Relaxed structures from a DFT study of interstitial B at the (112)[1-10] symmetric tilt grain boundary in θ-CuAl2

They can include metastable forms and reference structures, such as a clean host or a free molecule. Learned potentials proposed many of the starting structures, and made any amorphous part.

A slab (92 Al, 1 B and 46 Cu atoms), relaxed in r2SCAN with the first 26 atoms held:
139
Lattice="8.4873 4.8752 0 0 9.7504 0 0 0 36.73" pbc="T T F"
Al 4.653 9.861 16.33
Cu 5.326 12.283 16.344
Cu 1.134 2.365 16.442
Cu 1.128 7.278 16.404
Cu 5.34 7.372 16.353
Al 7.498 8.501 16.944
Al 7.402 13.268 17.236
Al 3.289 3.054 17.622
Al 3.202 7.982 17.62
Al 0.022 5.878 18.091
Al 8.321 5.877 18.073
Cu 2.542 5.522 18.235
Cu 2.274 10.495 18.33
Al 5.314 6.227 18.544
Cu 5.461 8.673 18.502
Al 5.428 11.358 18.605
Al 1.071 3.484 19.176
Al 1.094 8.432 19.334
Cu 7.394 7.242 19.864
Cu 7.496 12.094 19.878
Cu 3.29 2.313 19.969
Cu 3.291 7.186 19.957
Al 6.75 4.679 20.083
Al 3.899 9.619 20.14
Al 6.899 9.654 20.135
Al 3.986 4.658 20.159
Al 3.203 8.313 6.542
Al 3.198 3.478 6.974
Cu 3.196 6.041 7.177
Al 7.554 6.228 7.546
Al 7.321 11.1 7.537
Al 1.127 4.96 7.659
Al 5.256 4.967 7.693
Cu 1.131 7.434 7.793
Cu 5.268 7.441 7.807
Cu 1.136 2.537 7.921
Cu 5.261 12.292 7.931
Al 1.749 9.943 7.956
Al 4.64 9.947 7.975
Al 7.389 8.647 8.604
Al 7.489 13.516 8.596
Al 3.202 7.391 9.349
Al 3.203 2.4 9.471
Cu 1.092 3.788 10.005
Cu 5.311 3.794 10.025
Al 0.331 6.219 10.022
Al 6.063 6.236 10.046
Cu 1.067 8.613 10.011
Cu 5.323 8.625 10.041
Al 0.314 1.345 10.063
Al 6.082 11.107 10.079
Al 3.2 5.054 10.683
Al 3.192 9.831 10.71
Al 7.438 8.579 11.436
Al 7.436 13.452 11.436
Al 1.838 2.513 12.096
Cu 1.073 4.946 12.103
Cu 5.316 4.961 12.132
Al 1.841 7.388 12.089
Al 4.54 7.403 12.113
Cu 1.064 9.82 12.106
Cu 5.32 9.841 12.146
Al 4.557 12.283 12.12
Al 7.439 6.227 12.747
Al 7.439 11.098 12.754
Al 3.195 4.883 13.524
Al 3.19 9.727 13.519
Cu 1.065 1.269 14.181
Al 0.255 3.645 14.151
Al 6.097 3.705 14.21
Cu 1.058 6.144 14.175
Cu 5.324 6.172 14.214
Al 0.271 8.527 14.166
Al 6.085 8.586 14.226
Cu 5.314 11.037 14.229
Al 3.188 2.526 14.852
Al 3.192 7.406 14.862
Al 7.442 5.954 15.543
Al 7.45 10.952 15.559
Al 1.781 4.774 16.071
Al 1.819 9.681 16.083
Al 4.598 4.948 16.243
Al 1.145 1.102 20.709
Al 1.173 5.9 20.691
Al 5.38 7.298 21.4
Al 5.402 12.13 21.382
Al 2.459 3.54 22.125
Cu 3.267 6.016 22.113
Cu 7.519 6.035 22.052
Al 2.485 8.419 22.126
Al 8.297 8.426 22.097
Cu 7.537 10.929 22.109
Al 8.313 13.327 22.081
Cu 3.272 10.903 22.154
Al 5.402 4.754 22.723
Al 5.4 9.608 22.778
Al 1.141 1.235 23.548
Al 1.153 6.101 23.532
Al 4.073 2.431 24.194
Cu 3.239 4.815 24.186
Cu 7.541 4.846 24.156
Al 4.003 7.251 24.208
Al 6.743 7.252 24.168
Cu 3.266 9.686 24.207
Cu 7.52 9.691 24.169
Al 6.765 12.151 24.188
Al 1.141 3.577 24.912
Al 1.154 8.424 24.901
Al 5.368 4.873 25.464
Al 5.381 9.79 25.596
Cu 7.496 8.446 26.246
Al 2.676 11.015 26.198
Al 8.293 10.998 26.219
Cu 7.547 13.382 26.247
Cu 3.253 3.669 26.327
Al 2.476 6.089 26.31
Cu 3.235 8.467 26.31
Al 8.4 6.072 26.37
Al 5.25 7.231 26.908
Al 5.328 12.145 27.052
Al 1.028 3.384 27.788
Al 6.43 4.964 27.891
Al 1.018 8.679 27.913
B 1.625 1.069 28.062
Al 6.707 9.866 28.062
Cu 7.164 7.302 28.436
Al 3.576 9.685 28.477
Cu 3.224 2.366 28.616
Al 3.312 4.819 28.587
Cu 3.174 7.261 28.56
Cu 7.346 12.33 28.56
Al 0.876 6.035 28.878
Cu 5.187 3.685 29.611
Cu 5.398 8.646 29.728
Al 0.515 1.5 29.865
Al 5.216 6.241 29.907
Al 5.348 11.097 29.987
Al 7.98 8.87 30.29
Al 7.344 4.432 30.376

A slab (92 Al and 46 Cu atoms), relaxed in r2SCAN with the first 26 atoms held:
138
Lattice="8.4873 4.8752 0 0 9.7504 0 0 0 36.73" pbc="T T F"
Al 4.653 9.861 16.33
Cu 5.326 12.283 16.344
Cu 1.134 2.365 16.442
Cu 1.128 7.278 16.404
Cu 5.34 7.372 16.353
Al 7.498 8.501 16.944
Al 7.402 13.268 17.236
Al 3.289 3.054 17.622
Al 3.202 7.982 17.62
Al 0.022 5.878 18.091
Al 8.321 5.877 18.073
Cu 2.542 5.522 18.235
Cu 2.274 10.495 18.33
Al 5.314 6.227 18.544
Cu 5.461 8.673 18.502
Al 5.428 11.358 18.605
Al 1.071 3.484 19.176
Al 1.094 8.432 19.334
Cu 7.394 7.242 19.864
Cu 7.496 12.094 19.878
Cu 3.29 2.313 19.969
Cu 3.291 7.186 19.957
Al 6.75 4.679 20.083
Al 3.899 9.619 20.14
Al 6.899 9.654 20.135
Al 3.986 4.658 20.159
Al 3.209 8.314 6.539
Al 3.203 3.48 6.976
Cu 3.201 6.043 7.182
Al 7.558 6.23 7.543
Al 7.326 11.102 7.539
Al 1.13 4.962 7.659
Al 5.261 4.968 7.693
Cu 1.135 7.435 7.792
Cu 5.272 7.443 7.806
Cu 1.139 2.538 7.919
Cu 5.266 12.293 7.931
Al 1.754 9.945 7.955
Al 4.643 9.948 7.977
Al 7.393 8.648 8.604
Al 7.493 13.518 8.595
Al 3.206 7.397 9.348
Al 3.206 2.399 9.47
Cu 1.096 3.789 10.004
Cu 5.314 3.795 10.026
Al 0.335 6.221 10.022
Al 6.066 6.238 10.046
Cu 1.07 8.616 10.009
Cu 5.328 8.626 10.041
Al 0.318 1.347 10.062
Al 6.086 11.108 10.081
Al 3.203 5.057 10.678
Al 3.196 9.832 10.711
Al 7.443 8.58 11.436
Al 7.439 13.453 11.435
Al 1.84 2.514 12.096
Cu 1.078 4.947 12.101
Cu 5.318 4.962 12.131
Al 1.844 7.389 12.086
Al 4.543 7.405 12.113
Cu 1.066 9.821 12.105
Cu 5.325 9.841 12.148
Al 4.559 12.284 12.12
Al 7.442 6.228 12.746
Al 7.442 11.099 12.753
Al 3.197 4.88 13.524
Al 3.193 9.727 13.517
Al 0.258 3.645 14.148
Cu 1.067 1.268 14.181
Al 6.098 3.705 14.21
Cu 1.062 6.145 14.174
Cu 5.325 6.172 14.213
Al 0.273 8.527 14.164
Al 6.09 8.587 14.228
Cu 5.317 11.037 14.231
Al 3.189 2.525 14.851
Al 3.193 7.406 14.864
Al 7.443 5.953 15.543
Al 7.454 10.951 15.559
Al 1.781 4.774 16.07
Al 1.818 9.681 16.084
Al 4.6 4.946 16.24
Al 1.145 1.104 20.706
Al 1.178 5.893 20.7
Al 5.381 7.302 21.393
Al 5.401 12.118 21.381
Cu 7.511 6.041 22.042
Al 2.464 3.537 22.117
Cu 3.279 6.024 22.12
Al 2.494 8.419 22.144
Al 8.292 8.428 22.099
Cu 7.541 10.922 22.111
Al 8.313 13.323 22.069
Cu 3.272 10.895 22.155
Al 5.4 4.735 22.72
Al 5.4 9.606 22.798
Al 1.146 1.212 23.54
Al 1.151 6.103 23.549
Cu 7.531 4.831 24.124
Al 4.027 2.386 24.226
Cu 3.247 4.815 24.175
Al 4.013 7.265 24.241
Al 6.754 7.261 24.184
Cu 3.284 9.689 24.235
Cu 7.511 9.697 24.196
Al 6.751 12.133 24.165
Al 1.127 3.567 24.822
Al 1.182 8.449 24.878
Al 5.371 4.882 25.464
Al 5.391 9.783 25.657
Al 8.365 6.095 26.221
Cu 7.567 13.323 26.187
Cu 3.267 3.625 26.285
Al 2.47 6.078 26.294
Cu 7.45 8.489 26.314
Al 8.235 10.93 26.324
Al 2.584 10.959 26.349
Cu 3.261 8.509 26.371
Al 5.349 7.219 26.922
Al 5.363 12.176 26.927
Al 1.128 3.513 27.508
Al 6.513 4.92 27.828
Al 1.041 8.555 27.761
Al 3.507 4.792 28.522
Cu 3.306 7.223 28.518
Cu 7.406 7.169 28.513
Cu 7.435 12.219 28.54
Cu 3.235 2.391 28.669
Al 7.425 9.624 28.67
Al 3.297 9.663 28.677
Al 1.152 6.108 28.919
Al 1.036 1.203 29.17
Cu 5.35 8.539 29.267
Al 5.371 11.04 29.504
Cu 5.393 3.678 29.597
Al 5.364 6.2 29.862
Al 1.266 3.696 30.163
Al 7.608 4.585 30.228

A slab (92 Al, 1 B and 46 Cu atoms), relaxed in r2SCAN with the first 26 atoms held:
139
Lattice="8.4873 4.8752 0 0 9.7504 0 0 0 36.73" pbc="T T F"
Al 4.653 9.861 16.33
Cu 5.326 12.283 16.344
Cu 1.134 2.365 16.442
Cu 1.128 7.278 16.404
Cu 5.34 7.372 16.353
Al 7.498 8.501 16.944
Al 7.402 13.268 17.236
Al 3.289 3.054 17.622
Al 3.202 7.982 17.62
Al 0.022 5.878 18.091
Al 8.321 5.877 18.073
Cu 2.542 5.522 18.235
Cu 2.274 10.495 18.33
Al 5.314 6.227 18.544
Cu 5.461 8.673 18.502
Al 5.428 11.358 18.605
Al 1.071 3.484 19.176
Al 1.094 8.432 19.334
Cu 7.394 7.242 19.864
Cu 7.496 12.094 19.878
Cu 3.29 2.313 19.969
Cu 3.291 7.186 19.957
Al 6.75 4.679 20.083
Al 3.899 9.619 20.14
Al 6.899 9.654 20.135
Al 3.986 4.658 20.159
Al 3.175 8.242 6.51
Al 3.193 3.481 6.931
Cu 3.213 5.982 7.191
Al 5.393 4.843 7.278
Al 7.591 6.209 7.503
Al 7.301 11.04 7.503
Al 1.105 4.935 7.656
Cu 1.099 7.396 7.774
Cu 5.249 12.223 7.846
Cu 1.143 2.52 7.901
Cu 5.251 7.344 7.872
Al 1.686 9.895 7.882
Al 4.643 9.868 7.944
Al 7.37 8.597 8.605
Al 7.49 13.458 8.575
B 4.209 5.6 8.979
Al 3.169 2.359 9.407
Al 3.143 7.445 9.357
Cu 5.213 3.882 9.874
Al 0.341 1.318 10.041
Cu 1.045 3.763 10.001
Al 0.262 6.205 10.011
Cu 1.061 8.584 10.005
Cu 5.307 8.627 10.049
Al 6.017 11.138 10.039
Al 6.127 6.237 10.052
Al 3.189 9.833 10.716
Al 3.139 5.016 10.769
Al 7.42 8.573 11.443
Al 7.396 13.471 11.372
Al 1.825 2.512 12.09
Cu 1.047 4.952 12.091
Cu 5.317 4.955 12.129
Al 1.857 7.393 12.101
Cu 1.059 9.807 12.095
Cu 5.315 9.867 12.134
Al 4.545 12.31 12.093
Al 4.556 7.414 12.158
Al 7.437 6.218 12.741
Al 7.424 11.123 12.72
Al 3.2 4.887 13.542
Al 3.189 9.735 13.519
Cu 1.064 1.265 14.173
Al 0.253 3.644 14.151
Al 6.09 3.705 14.208
Cu 1.056 6.148 14.166
Cu 5.332 6.17 14.225
Al 0.264 8.53 14.163
Al 6.082 8.596 14.227
Cu 5.306 11.045 14.226
Al 3.183 2.533 14.849
Al 3.196 7.403 14.855
Al 7.443 5.95 15.541
Al 7.45 10.957 15.546
Al 1.777 4.776 16.073
Al 1.817 9.68 16.082
Al 4.601 4.947 16.25
Al 1.144 1.105 20.708
Al 1.188 5.893 20.692
Al 5.376 7.288 21.395
Al 5.403 12.125 21.387
Cu 7.51 6.038 22.042
Al 2.466 3.542 22.137
Cu 3.276 6.015 22.138
Al 2.489 8.415 22.137
Al 8.302 8.424 22.086
Cu 7.554 10.93 22.089
Al 8.313 13.329 22.067
Cu 3.271 10.902 22.158
Al 5.394 4.734 22.74
Al 5.398 9.606 22.739
Al 1.136 1.229 23.54
Al 1.156 6.107 23.552
Cu 7.524 4.834 24.131
Al 6.742 7.262 24.149
Cu 7.528 9.706 24.148
Al 6.743 12.14 24.148
Cu 3.245 4.81 24.218
Cu 3.246 9.69 24.221
Al 4.005 2.393 24.257
Al 4.003 7.266 24.252
Al 1.147 3.568 24.907
Al 1.148 8.45 24.906
Al 5.361 4.918 25.487
Al 5.361 9.793 25.485
Al 8.351 6.105 26.233
Cu 7.504 8.46 26.218
Al 8.347 10.981 26.243
Cu 7.505 13.34 26.208
Cu 3.23 3.637 26.361
Al 2.529 6.093 26.351
Cu 3.235 8.513 26.36
Al 2.533 10.967 26.356
Al 5.311 7.291 26.99
Al 5.31 12.172 26.99
Al 1.042 3.643 27.783
Al 6.482 5.002 27.849
Al 1.042 8.518 27.776
Al 6.469 9.876 27.849
Cu 7.359 7.355 28.539
Cu 7.359 12.228 28.535
Cu 3.262 2.387 28.597
Al 3.438 4.827 28.608
Cu 3.26 7.263 28.593
Al 3.434 9.701 28.617
Al 1.007 1.216 28.953
Al 1.01 6.095 28.954
Cu 5.367 3.724 29.608
Cu 5.365 8.6 29.613
Al 5.342 6.228 29.933
Al 5.341 11.104 29.938
Al 7.642 4.582 30.192
Al 7.64 9.469 30.19
